Relaxed surfaces of NaSbGe3Te5 (Cm)

Miller indices refer to the conventional cell with roughly a = 14.2 Å, b = 4.2 Å, c = 10.8 Å, beta = 120.6°. A slab's termination, or an adsorbate's site, needn't be the most stable one. Unless it was free, the lattice is the bulk crystal's, which may come from another functional.

A (101) slab (24 Ge, 8 Na, 8 Sb and 40 Te atoms), relaxed in r2SCAN+rVV10 with the first 20 atoms held:
80
Lattice="4.24 0 0 0 44.2623 0 0 0 27.0462" pbc="T T F"
Ge 2.12 2.551 13.515
Te 0 4.432 13.531
Ge 2.12 24.682 13.515
Te 0 26.563 13.531
Te 0 8.804 13.615
Na 2.12 11.167 13.629
Te 0 13.447 13.624
Te 0 30.935 13.615
Na 2.12 33.298 13.629
Te 0 35.578 13.624
Te 0 0.019 13.694
Sb 2.12 15.68 13.747
Te 0 17.846 13.703
Ge 2.12 20.252 13.739
Te 0 22.15 13.694
Sb 2.12 37.811 13.747
Te 0 39.978 13.703
Ge 2.12 42.383 13.739
Ge 2.12 6.971 13.846
Ge 2.12 29.102 13.846
Na 2.12 24.495 7.349
Na 2.12 2.299 7.367
Te 0 39.8 7.383
Te 0 4.597 7.482
Te 0 9.008 7.546
Te 0 22.045 7.494
Te 0 26.726 7.499
Te 0 44.116 7.502
Te 0 31.116 7.582
Te 0 35.453 7.578
Sb 2.12 6.812 7.655
Ge 2.12 11.584 7.731
Te 0 13.419 7.65
Ge 2.12 20.221 7.738
Sb 2.12 28.949 7.675
Ge 2.12 33.658 7.733
Ge 2.12 38.042 7.662
Ge 2.12 42.202 7.812
Ge 0 9.25 10.225
Ge 0 4.663 10.34
Ge 0 31.389 10.265
Sb 0 0.247 10.427
Ge 0 13.617 10.37
Na 0 17.707 10.424
Te 2.12 20.036 10.434
Ge 0 26.791 10.351
Ge 0 35.72 10.437
Te 2.12 37.59 10.441
Te 2.12 2.341 10.512
Te 2.12 6.612 10.507
Te 2.12 11.133 10.454
Sb 0 22.36 10.537
Te 2.12 24.428 10.502
Te 2.12 28.722 10.529
Te 2.12 33.252 10.467
Na 0 39.977 10.479
Te 2.12 42.213 10.549
Te 2.12 15.46 10.589
Ge 0 0.405 16.432
Ge 0 13.628 16.381
Ge 0 18.057 16.416
Ge 0 22.482 16.436
Ge 0 40.297 16.428
Te 2.12 2.193 16.479
Sb 0 9.228 16.475
Te 2.12 19.979 16.496
Te 2.12 24.298 16.457
Sb 0 31.245 16.51
Te 2.12 42.119 16.549
Na 0 4.609 16.637
Te 2.12 6.873 16.567
Na 0 26.653 16.648
Te 2.12 28.961 16.583
Te 2.12 33.397 16.616
Ge 0 35.81 16.603
Te 2.12 11.279 16.722
Te 2.12 15.536 16.713
Te 2.12 37.662 16.686
Ge 2.12 33.633 19.42
Te 0 35.42 19.485

A (010) slab (15 Ge, 5 Na, 5 Sb and 25 Te atoms), relaxed in r2SCAN+rVV10 with the first 10 atoms held:
50
Lattice="10.8324 0 0 3.3839 12.4739 0 0 0 23.3" pbc="T T F"
Sb 7.202 2.443 11.65
Te 2.058 2.52 11.65
Te 9.232 4.914 11.65
Ge 3.43 5.027 11.65
Te 5.392 7.524 11.65
Ge 10.729 7.708 11.65
Ge 6.892 9.927 11.65
Te 12.546 9.938 11.65
Te 8.995 12.371 11.65
Na 3.548 12.471 11.65
Te 5.36 7.726 7.247
Na 3.603 12.448 7.257
Te 9.349 5.007 7.413
Te 12.563 10.057 7.392
Te 9.01 12.436 7.51
Sb 7.075 2.295 7.563
Te 2.06 2.437 7.63
Ge 3.422 4.635 7.604
Ge 10.714 7.267 7.673
Ge 7.045 9.702 7.668
Sb 3.502 8.74 9.279
Ge 10.859 11.114 9.329
Te 9.076 1.412 9.404
Ge 10.716 3.803 9.445
Na 7.255 6.277 9.406
Te 5.406 3.754 9.518
Te 1.871 6.193 9.467
Te 9.197 8.78 9.505
Te 5.603 11.189 9.497
Ge 3.824 1.201 9.612
Ge 3.824 1.201 13.688
Te 5.406 3.754 13.782
Te 1.871 6.193 13.833
Te 9.197 8.78 13.795
Te 5.603 11.189 13.803
Te 9.076 1.412 13.896
Ge 10.716 3.803 13.855
Na 7.255 6.277 13.894
Sb 3.502 8.74 14.021
Ge 10.859 11.114 13.971
Ge 10.714 7.267 15.627
Ge 7.045 9.702 15.632
Sb 7.075 2.295 15.737
Te 2.06 2.437 15.67
Ge 3.422 4.635 15.696
Te 9.01 12.436 15.79
Te 9.349 5.007 15.887
Te 12.563 10.057 15.908
Na 3.603 12.448 16.043
Te 5.36 7.726 16.053

A (101) slab (12 Ge, 4 Na, 4 Sb and 20 Te atoms), relaxed in r2SCAN+rVV10 with the first 20 atoms held:
40
Lattice="4.24 0 0 0 22.1311 0 0 0 24.3084" pbc="T T F"
Ge 0 9.142 10.463
Te 2.12 11.024 10.478
Te 2.12 6.611 10.641
Te 2.12 15.396 10.563
Na 0 17.758 10.577
Te 2.12 20.039 10.571
Sb 0 0.14 10.694
Te 2.12 2.307 10.65
Ge 0 4.712 10.686
Ge 0 13.562 10.793
Ge 2.12 2.551 13.515
Te 0 4.432 13.531
Te 0 8.804 13.615
Na 2.12 11.167 13.629
Te 0 13.447 13.624
Te 0 0.019 13.694
Sb 2.12 15.68 13.747
Te 0 17.846 13.703
Ge 2.12 20.252 13.739
Ge 2.12 6.971 13.846
Na 2.12 2.25 7.447
Te 0 17.613 7.496
Te 0 4.513 7.669
Te 0 21.989 7.652
Sb 2.12 6.66 7.764
Te 0 8.875 7.765
Ge 2.12 11.449 7.777
Ge 2.12 15.853 7.762
Ge 2.12 20.107 7.825
Te 0 13.266 7.862
Ge 0 13.595 16.394
Ge 0 18.112 16.442
Ge 0 0.383 16.486
Sb 0 9.19 16.509
Te 2.12 19.956 16.547
Te 2.12 2.151 16.59
Te 2.12 6.844 16.586
Na 0 4.578 16.69
Te 2.12 11.251 16.719
Te 2.12 15.499 16.655

A (001) slab (6 Ge, 2 Na, 2 Sb and 10 Te atoms), relaxed in r2SCAN+rVV10 with the first 10 atoms held:
20
Lattice="4.24 0 0 -2.12 7.2642 0 0 0 32.0684" pbc="T T F"
Sb 2.12 3.305 11.788
Te 0 5.279 12.838
Na 0 0.087 13.791
Te 2.12 2.225 14.796
Ge 0 3.985 15.358
Te 2.12 6.156 16.71
Ge 2.12 0.593 17.515
Te 0 2.965 18.417
Ge 2.12 4.707 19.174
Te 0 6.874 20.218
Te 2.123 0.416 7.457
Ge 0.001 2.063 8.26
Te 2.123 4.626 9.167
Ge 0 6.345 9.843
Te 0.002 1.306 10.929
Sb -0.001 1.573 21.042
Te 2.118 3.546 22.21
Na -0.002 5.648 23.112
Te -0.002 0.501 24.156
Ge 2.118 2.237 24.615

A (31-2) slab (12 Ge, 4 Na, 4 Sb and 20 Te atoms), relaxed in r2SCAN+rVV10 with the first 20 atoms held:
40
Lattice="9.655 0 0 0.1094 9.6906 0 0 0 24.273" pbc="T T F"
Ge 2.998 0.9 10.48
Ge 8.705 3.15 10.472
Ge 4.938 4.877 10.477
Te 7.965 5.926 10.609
Sb 1.2 6.842 10.578
Te 4.082 7.933 10.59
Na 7.037 8.912 10.636
Te 0.277 0.239 10.74
Te 6.028 2.245 10.701
Te 2.231 4.025 10.694
Ge 0.205 0.004 13.541
Ge 5.912 2.254 13.533
Ge 2.145 3.981 13.538
Sb 8.062 5.946 13.639
Te 5.172 5.03 13.671
Te 1.289 7.037 13.652
Na 4.244 8.016 13.698
Te 3.235 1.349 13.763
Te 9.093 3.129 13.755
Te 7.249 9.034 13.801
Te 1.246 6.825 7.535
Te 6.942 8.948 7.502
Na 0.135 0.118 7.561
Te 3.143 1.197 7.72
Te 8.947 3.218 7.672
Te 5.168 5.009 7.671
Sb 4.154 7.756 7.726
Ge 7.883 5.864 7.835
Ge 5.83 1.768 7.883
Ge 1.932 4.049 7.876
Ge 2.982 1.263 16.515
Te 6.215 2.174 16.493
Ge 8.853 2.912 16.507
Te 2.294 4.102 16.504
Sb 5.034 4.987 16.535
Te 8.097 6.112 16.53
Te 0.399 0.397 16.591
Ge 6.991 8.751 16.555
Te 4.362 8.038 16.773
Na 1.373 7.086 16.947

A (201) slab (18 Ge, 6 Na, 6 Sb and 30 Te atoms), relaxed in r2SCAN+rVV10 with the first 22 atoms held:
60
Lattice="8.48 0 0 2.12 15.8365 0 0 0 27.6184" pbc="T T F"
Ge 4.24 6.982 11.676
Ge 8.48 6.982 11.676
Te 2.12 4.614 12.105
Te 6.36 4.614 12.105
Sb 4.24 2.497 12.565
Sb 8.48 2.497 12.565
Te 2.12 0.282 12.875
Te 6.36 0.282 12.875
Na 2.12 13.882 13.32
Na 6.36 13.882 13.32
Te 4.24 11.561 13.762
Te 8.48 11.561 13.762
Ge 2.12 9.807 14.341
Ge 6.36 9.807 14.341
Te 4.24 7.255 14.521
Te 8.48 7.255 14.521
Ge 2.12 5.406 14.869
Ge 6.36 5.406 14.869
Te 4.24 2.956 15.532
Te 8.48 2.956 15.532
Ge 2.12 1.102 15.942
Ge 6.36 1.102 15.942
Ge 2.12 12.375 7.701
Te 4.204 10.609 7.887
Te 8.518 10.606 7.888
Sb 2.121 8.553 8.412
Sb 6.358 8.08 8.461
Te 4.211 6.238 8.613
Te 8.51 6.244 8.611
Na 2.109 3.911 9.022
Na 6.369 3.98 8.997
Te 8.474 1.639 9.593
Te 4.244 1.66 9.598
Ge 4.257 15.703 10.148
Ge 8.46 15.693 10.151
Te 6.361 13.221 10.26
Te 2.12 13.156 10.352
Ge 4.34 11.387 10.642
Ge 8.38 11.386 10.642
Te 6.36 8.856 11.247
Te 2.119 8.881 11.329
Te 6.359 14.544 16.359
Te 2.12 14.583 16.353
Sb 4.274 12.454 16.897
Sb 8.448 12.456 16.893
Te 6.363 10.228 17.095
Te 2.119 10.173 17.258
Na 4.263 7.942 17.68
Na 8.46 7.93 17.684
Te 2.128 5.592 17.924
Te 6.352 5.589 17.925
Ge 4.231 3.762 18.209
Ge 8.484 3.851 18.198
Te 2.121 1.387 18.708
Te 6.359 1.385 18.707
Ge 2.115 15.16 19.041
Ge 6.359 15.464 18.976
Te 4.204 12.967 19.707
Te 8.518 12.972 19.705
Ge 2.12 11.259 19.885
